Relaxed structures: P63/mmc Zr3Al3C5(0001) on P4/nmm SrHCl(001)

5 cells of Zr3Al3C5(0001) on 3 of SrHCl(001), with [1-100] along [110]; the film is strained by +3.6% and −0.3% in the plane and −0.8% along its normal. The learned potential PET-MAD placed the film on the substrate, for up to three pairs of terminations. DFT then relaxed up to 6 Å on each side of the interface, with the rest of the substrate held and the rest of the film rigid, and the same atoms of each slab alone.

The interface (15 Al, 25 C, 18 Cl, 18 H, 18 Sr and 15 Zr atoms), relaxed in r2SCAN+rVV10:
109
Lattice="4.0846 4.0846 0 -8.1691 4.0846 0 0 0 48" pbc="T T F"
Cl -6.124 4.09 7.365
Cl -2.04 4.09 7.365
Cl 2.045 4.09 7.365
Sr -4.081 2.046 8.478
Sr 0.003 2.046 8.478
Sr -4.081 6.13 8.478
H 0.001 0.001 9.883
H -2.044 2.044 9.882
H 2.04 2.044 9.882
H -4.084 4.086 9.883
H 0.001 4.086 9.883
H -2.044 6.129 9.882
Sr -6.128 4.087 11.277
Sr -2.043 4.087 11.277
Sr 2.041 4.087 11.277
Cl -4.085 2.042 12.329
Cl 0 2.042 12.329
Cl -4.085 6.127 12.329
Cl -6.127 4.085 14.386
Cl -2.042 4.085 14.386
Cl 2.042 4.085 14.386
Sr -4.085 2.042 15.42
Sr 0 2.042 15.42
Sr -4.085 6.127 15.42
H 0 0 16.829
H -2.042 2.042 16.829
H 2.042 2.042 16.829
H -4.085 4.085 16.829
H 0 4.085 16.829
H -2.042 6.127 16.829
Sr -6.127 4.085 18.237
Sr -2.042 4.085 18.237
Sr 2.042 4.085 18.237
Cl -4.085 2.042 19.271
Cl 0 2.042 19.271
Cl -4.085 6.127 19.271
Cl -6.127 4.085 21.328
Cl -2.042 4.085 21.328
Cl 2.042 4.085 21.328
Sr -4.081 6.13 22.332
Sr -0.012 2.058 22.386
Sr 0.015 6.114 22.385
H 2.06 2.079 23.733
H -4.048 4.1 23.734
H 4.062 4.074 23.726
H -2.052 6.103 23.726
H -2.041 2.045 23.861
H 0.004 4.086 23.862
Sr -6.118 4.093 24.998
Sr -2.048 4.098 25.264
Sr 2.059 4.08 25.264
Cl 0.251 1.774 26.291
Cl -4.36 2.288 26.297
Cl -4.053 6.16 26.251
Al 0.744 1.211 28.747
Al -4.921 2.788 28.747
Al -1.676 3.62 28.656
Al 1.579 4.457 28.658
Al -4.12 6.094 28.733
C -5.512 4.702 29.18
C 3.5 3.901 29.342
C -2.228 5.545 29.343
C 0.225 3.083 29.442
C -3.05 2.273 29.454
Zr -1.137 1.765 30.941
Zr -3.518 4.167 30.95
Zr -0.279 4.993 30.938
Zr 2.128 2.61 30.954
Zr -2.748 7.466 30.98
C 0.805 1.178 32.192
C -4.951 2.847 32.197
C -1.681 3.651 32.202
C 1.608 4.45 32.199
C -4.113 6.104 32.173
Zr -3.034 2.281 33.578
Zr 0.233 3.099 33.578
Zr 3.503 3.93 33.574
Zr -5.475 4.739 33.556
Zr -2.201 5.548 33.572
C -1.116 1.748 34.955
C 2.152 2.565 34.955
C -3.567 4.199 34.955
C -0.299 5.016 34.955
C -2.75 7.466 34.955
Zr 0.783 1.196 36.192
Zr -4.935 2.83 36.192
Zr -1.668 3.647 36.192
Zr 1.6 4.463 36.192
Zr -4.118 6.097 36.192
C -3.019 2.299 37.614
C 0.249 3.116 37.614
C 3.517 3.933 37.614
C -5.469 4.75 37.614
C -2.202 5.566 37.614
Al -1.114 1.754 38.48
Al 2.154 2.571 38.48
Al -3.565 4.204 38.48
Al -0.297 5.021 38.48
Al -2.748 7.472 38.48
C -1.126 1.747 40.447
C 2.142 2.564 40.447
C -3.577 4.197 40.447
C -0.309 5.014 40.447
C -2.76 7.465 40.447
Al -3.011 2.313 40.626
Al 0.257 3.13 40.626
Al 3.524 3.947 40.626
Al -5.462 4.764 40.626
Al -2.194 5.581 40.626

The strained slab of P63/mmc Zr3Al3C5(0001) alone (15 Al, 25 C and 15 Zr atoms), relaxed in r2SCAN+rVV10:
55
Lattice="4.0846 4.0846 0 -8.1691 4.0846 0 0 0 25.6" pbc="T T F"
Al 0.78 1.188 6.865
Al -4.937 2.822 6.865
Al -1.67 3.639 6.865
Al 1.597 4.456 6.865
Al -4.121 6.089 6.865
C -3.042 2.267 7.342
C 0.225 3.083 7.342
C 3.492 3.9 7.342
C -5.494 4.717 7.342
C -2.226 5.535 7.342
Zr -1.102 1.752 9.086
Zr 2.166 2.569 9.086
Zr -3.552 4.203 9.086
Zr -0.285 5.02 9.086
Zr -2.736 7.471 9.086
C 0.791 1.198 10.269
C -4.927 2.832 10.269
C -1.66 3.649 10.269
C 1.608 4.465 10.269
C -4.11 6.099 10.269
Zr -3.02 2.285 11.665
Zr 0.247 3.102 11.665
Zr 3.515 3.919 11.665
Zr -5.471 4.736 11.665
Zr -2.204 5.553 11.665
C -1.114 1.749 13.044
C 2.154 2.565 13.044
C -3.565 4.199 13.044
C -0.297 5.016 13.044
C -2.748 7.467 13.044
Zr 0.785 1.196 14.281
Zr -4.933 2.83 14.281
Zr -1.666 3.647 14.281
Zr 1.602 4.464 14.281
Zr -4.116 6.098 14.281
C -3.017 2.3 15.703
C 0.251 3.116 15.703
C 3.519 3.933 15.703
C -5.467 4.75 15.703
C -2.2 5.567 15.703
Al -1.112 1.754 16.569
Al 2.156 2.571 16.569
Al -3.563 4.205 16.569
Al -0.295 5.022 16.569
Al -2.746 7.473 16.569
C -1.124 1.747 18.535
C 2.144 2.564 18.535
C -3.575 4.198 18.535
C -0.307 5.015 18.535
C -2.758 7.466 18.535
Al -3.009 2.314 18.714
Al 0.259 3.131 18.714
Al 3.526 3.948 18.714
Al -5.46 4.765 18.714
Al -2.192 5.581 18.714

The interface (15 Al, 25 C, 18 Cl, 18 H, 18 Sr and 15 Zr atoms), relaxed in r2SCAN+rVV10:
109
Lattice="4.0846 4.0846 0 -8.1691 4.0846 0 0 0 48" pbc="T T F"
Cl -6.124 4.09 7.254
Cl -2.04 4.09 7.254
Cl 2.045 4.09 7.254
Sr -4.081 2.046 8.367
Sr 0.003 2.046 8.367
Sr -4.081 6.13 8.367
H 0.001 0.001 9.771
H -2.044 2.044 9.77
H 2.04 2.044 9.77
H -4.084 4.086 9.771
H 0.001 4.086 9.771
H -2.044 6.129 9.77
Sr -6.128 4.087 11.166
Sr -2.043 4.087 11.166
Sr 2.041 4.087 11.166
Cl -4.085 2.042 12.218
Cl 0 2.042 12.218
Cl -4.085 6.127 12.218
Cl -6.127 4.085 14.274
Cl -2.042 4.085 14.274
Cl 2.042 4.085 14.274
Sr -4.085 2.042 15.309
Sr 0 2.042 15.309
Sr -4.085 6.127 15.309
H 0 0 16.717
H -2.042 2.042 16.717
H 2.042 2.042 16.717
H -4.085 4.085 16.717
H 0 4.085 16.717
H -2.042 6.127 16.717
Sr -6.127 4.085 18.126
Sr -2.042 4.085 18.126
Sr 2.042 4.085 18.126
Cl -4.085 2.042 19.16
Cl 0 2.042 19.16
Cl -4.085 6.127 19.16
Cl -6.127 4.085 21.217
Cl -2.042 4.085 21.217
Cl 2.042 4.085 21.217
Sr -4.081 6.117 22.233
Sr -0.009 6.13 22.233
Sr -0.005 2.037 22.268
H -2.077 2.038 23.63
H -4.089 4.079 23.633
H -0.007 4.102 23.636
H -6.109 6.12 23.636
H -2.048 6.122 23.633
H -4.089 8.134 23.63
Sr -6.125 4.076 25.039
Sr -2.05 4.086 25.038
Sr 2.036 4.077 25.003
Cl -0.032 2.009 25.946
Cl -4.141 2.073 26.082
Cl -4.053 6.071 26.083
Al -4.55 2.364 28.835
Al -3.764 5.663 28.834
Al -1.284 3.183 29.003
Al -7.031 4.844 29.002
Al 1.972 4.017 29.058
C -5.144 4.254 29.072
C -1.88 5.073 29.072
C -2.683 1.812 29.152
C 0.589 2.637 29.188
C -4.322 7.535 29.152
Al -2.696 1.835 31.111
Al 0.588 2.635 31.137
Al -5.108 4.262 31.062
Al -1.871 5.108 31.062
Al -4.296 7.52 31.111
C -4.595 2.365 31.961
C -1.327 3.188 31.965
C 1.949 3.999 31.974
C -7.03 4.807 31.965
C -3.769 5.623 31.961
Zr -0.79 1.25 33.389
Zr -3.235 3.711 33.378
Zr 0.026 4.525 33.385
Zr -5.684 6.15 33.385
Zr -2.413 6.974 33.378
C -2.687 1.808 34.677
C 0.581 2.625 34.677
C -5.137 4.259 34.677
C -1.87 5.076 34.677
C -4.321 7.527 34.677
Zr -4.589 2.354 36.053
Zr -1.322 3.171 36.053
Zr 1.946 3.988 36.053
Zr -7.04 4.805 36.053
Zr -3.772 5.622 36.053
C -0.777 1.266 37.444
C -3.228 3.717 37.444
C 0.04 4.534 37.444
C -5.679 6.167 37.444
C -2.411 6.984 37.444
Zr -2.674 1.821 38.63
Zr 0.594 2.638 38.63
Zr -5.125 4.271 38.63
Zr -1.857 5.088 38.63
Zr -4.308 7.539 38.63
C -4.607 2.339 40.416
C -1.339 3.156 40.416
C 1.929 3.973 40.416
C -7.058 4.79 40.416
C -3.79 5.606 40.416
Al -0.781 1.263 40.826
Al -3.232 3.713 40.826
Al 0.036 4.53 40.826
Al -5.682 6.164 40.826
Al -2.415 6.981 40.826

The strained slab of P63/mmc Zr3Al3C5(0001) alone (15 Al, 25 C and 15 Zr atoms), relaxed in r2SCAN+rVV10:
55
Lattice="4.0846 4.0846 0 -8.1691 4.0846 0 0 0 25.6" pbc="T T F"
Al -4.588 2.356 6.868
Al -1.321 3.173 6.868
Al 1.947 3.989 6.868
Al -7.039 4.807 6.868
Al -3.771 5.623 6.868
C -2.71 1.787 7.043
C 0.557 2.604 7.043
C -5.16 4.238 7.043
C -1.893 5.055 7.043
C -4.343 7.506 7.043
Al -2.697 1.799 9.01
Al 0.57 2.616 9.01
Al -5.148 4.25 9.01
Al -1.88 5.066 9.01
Al -4.331 7.517 9.01
C -4.608 2.341 9.881
C -1.34 3.158 9.881
C 1.927 3.975 9.881
C -7.059 4.792 9.881
C -3.791 5.608 9.881
Zr -0.804 1.232 11.297
Zr -3.255 3.683 11.297
Zr 0.013 4.5 11.297
Zr -5.705 6.134 11.297
Zr -2.438 6.95 11.297
C -2.704 1.788 12.593
C 0.563 2.605 12.593
C -5.155 4.238 12.593
C -1.887 5.055 12.593
C -4.338 7.506 12.593
Zr -4.607 2.333 13.968
Zr -1.339 3.15 13.968
Zr 1.928 3.967 13.968
Zr -7.058 4.784 13.968
Zr -3.79 5.601 13.968
C -0.795 1.246 15.36
C -3.246 3.696 15.36
C 0.022 4.513 15.36
C -5.697 6.147 15.36
C -2.429 6.964 15.36
Zr -2.692 1.8 16.545
Zr 0.576 2.617 16.545
Zr -5.143 4.251 16.545
Zr -1.875 5.068 16.545
Zr -4.326 7.519 16.545
C -4.625 2.318 18.332
C -1.357 3.135 18.332
C 1.911 3.952 18.332
C -7.075 4.769 18.332
C -3.808 5.586 18.332
Al -0.799 1.242 18.741
Al -3.249 3.693 18.741
Al 0.018 4.51 18.741
Al -5.7 6.144 18.741
Al -2.432 6.961 18.741
